Relaxed structures: Pna21 BiInO3(010) on F-43m InP(110)

1 cell of BiInO3(010) on 2 of InP(110), with [100] along [001]; the film is strained by +0.0% and −1.4% in the plane and +0.8% along its normal. The learned potential PET-MAD placed the film on the substrate, for up to three pairs of terminations. DFT then relaxed up to 6 Å on each side of the interface, with the rest of the substrate held and the rest of the film rigid, and the same atoms of each slab alone.

The interface (14 Bi, 36 In, 42 O and 22 P atoms), relaxed in r2SCAN+rVV10:
114
Lattice="0 5.886 0 -8.3241 0 0 0 0 56" pbc="T T F"
P -6.245 4.235 7.336
P -2.083 4.235 7.336
In -4.165 5.468 7.997
In -0.003 5.468 7.997
In -6.24 2.93 9.556
In -2.079 2.93 9.556
P -8.322 1.466 9.656
P -4.16 1.466 9.656
P -6.242 4.383 11.69
P -2.08 4.383 11.69
In -8.322 5.865 11.75
In -4.16 5.865 11.75
P -4.162 1.472 13.796
P 0 1.472 13.796
In -6.243 2.943 13.796
In -2.081 2.943 13.796
In -4.162 0 15.877
In 0 0 15.877
P -6.243 4.415 15.877
P -2.081 4.415 15.877
P -4.162 1.472 17.958
P 0 1.472 17.958
In -6.243 2.943 17.958
In -2.081 2.943 17.958
In -4.162 0 20.039
In 0 0 20.039
P -6.243 4.415 20.039
P -2.081 4.415 20.039
P -4.162 1.472 22.12
P 0 1.472 22.12
In -6.243 2.943 22.12
In -2.081 2.943 22.12
In -4.133 5.832 24.147
In -0.028 0.021 24.21
P -6.263 4.438 24.185
P -2.058 4.372 24.244
P -4.148 1.501 26.148
In -6.233 2.903 26.212
P -0.001 1.473 26.326
In -2.086 2.937 26.389
In -8.231 5.592 28.149
In -4.301 5.85 28.096
P -6.174 4.161 28.385
P -2.173 4.453 28.452
O -5.155 0.984 29.774
O -2.274 1.564 30.105
O -8.109 0.114 30.27
Bi -4.09 2.652 30.628
Bi -0.224 2.357 30.712
In -6.113 5.385 30.936
In -1.969 5.54 30.93
O -3.948 5.087 31.638
O -6.527 3.444 31.748
O -1.256 3.858 31.997
O -1.027 1.081 32.447
O -6.156 0.519 32.816
O -3.906 2.251 32.835
In -6.065 2.548 33.593
In -1.932 2.613 33.649
Bi -8.283 5.172 33.687
Bi -4.174 5.825 33.677
O -8.066 2.937 34.344
O -1.998 4.596 34.549
O -5.401 4.279 34.752
O -5.418 1.399 35.351
O -1.976 1.641 35.559
O -8.075 5.813 35.832
Bi -0.03 2.269 36.456
Bi -4.2 2.962 36.483
In -1.895 5.543 36.473
In -6.063 5.559 36.471
O -3.914 5.284 37.116
O -6.139 3.567 37.382
O -1.241 3.825 37.591
O -1.237 0.884 38.18
O -6.138 0.624 38.395
O -3.912 2.339 38.66
Bi -4.2 0.017 39.294
In -6.064 2.615 39.305
In -1.894 2.6 39.301
Bi -0.029 5.213 39.32
O -8.076 2.871 39.943
O -1.978 4.586 40.214
O -5.419 4.343 40.423
O -5.418 1.399 41.016
O -1.976 1.641 41.224
O -8.075 5.813 41.497
Bi -0.03 2.269 42.121
Bi -4.2 2.962 42.148
In -1.895 5.543 42.138
In -6.063 5.559 42.136
O -3.914 5.284 42.78
O -6.139 3.567 43.046
O -1.241 3.825 43.256
O -1.231 0.951 43.845
O -6.159 0.635 44.054
O -3.889 2.31 44.265
Bi -4.112 0.051 44.913
Bi -0.012 5.267 44.901
In -6.11 2.604 44.971
In -1.902 2.651 45.029
O -2.034 4.718 45.674
O -8.098 2.993 45.8
O -5.231 4.203 46.065
O -5.449 1.512 46.687
O -8.117 0.115 46.962
O -2.175 1.797 46.973
In -6.122 5.622 47.542
In -2 5.683 47.592
Bi -0.047 2.658 47.988
Bi -4.397 3.137 47.953
O -4.038 5.32 48.153
O -6.426 3.786 48.514
O -1.324 4.106 48.671

The strained slab of Pna21 BiInO3(010) alone (14 Bi, 14 In and 42 O atoms), relaxed in r2SCAN+rVV10:
70
Lattice="0 5.886 0 -8.3241 0 0 0 0 32" pbc="T T F"
O -5.472 1.101 6.631
O -2.267 1.433 6.8
O -8.204 5.794 7.132
Bi -4.202 2.55 7.324
Bi -0.242 2.083 7.354
In -6.17 5.426 7.718
In -1.958 5.481 7.774
O -6.344 3.427 8.339
O -3.955 5.114 8.348
O -1.293 3.701 8.617
O -1.073 1.01 9.238
O -3.938 2.226 9.5
O -6.2 0.506 9.624
In -6.068 2.563 10.272
In -1.947 2.61 10.335
Bi -8.275 5.165 10.41
Bi -4.179 5.832 10.405
O -8.056 2.911 11.03
O -2.001 4.58 11.248
O -5.402 4.269 11.454
O -5.416 1.4 12.049
O -1.974 1.642 12.257
O -8.073 5.813 12.53
Bi -0.028 2.27 13.154
Bi -4.198 2.962 13.181
In -1.894 5.544 13.171
In -6.061 5.559 13.169
O -3.912 5.284 13.813
O -6.138 3.568 14.079
O -1.239 3.826 14.289
O -1.235 0.884 14.878
O -6.136 0.624 15.093
O -3.91 2.34 15.357
Bi -4.199 0.018 15.992
In -6.062 2.615 16.003
In -1.892 2.6 15.999
Bi -0.028 5.214 16.017
O -8.074 2.871 16.641
O -1.976 4.586 16.911
O -5.418 4.343 17.121
O -5.416 1.4 17.714
O -1.974 1.642 17.922
O -8.073 5.813 18.194
Bi -0.028 2.27 18.819
Bi -4.198 2.962 18.846
In -1.894 5.544 18.835
In -6.061 5.559 18.834
O -3.912 5.284 19.478
O -6.138 3.568 19.744
O -1.239 3.826 19.953
O -1.229 0.951 20.543
O -6.157 0.636 20.752
O -3.887 2.311 20.963
Bi -4.11 0.051 21.611
Bi -0.01 5.267 21.598
In -6.108 2.605 21.669
In -1.9 2.652 21.727
O -2.032 4.719 22.372
O -8.096 2.994 22.498
O -5.229 4.204 22.763
O -5.447 1.513 23.385
O -8.115 0.115 23.66
O -2.173 1.797 23.671
In -6.12 5.623 24.239
In -1.998 5.683 24.29
Bi -0.045 2.658 24.686
Bi -4.395 3.137 24.651
O -4.036 5.321 24.851
O -6.424 3.787 25.212
O -1.322 4.107 25.369
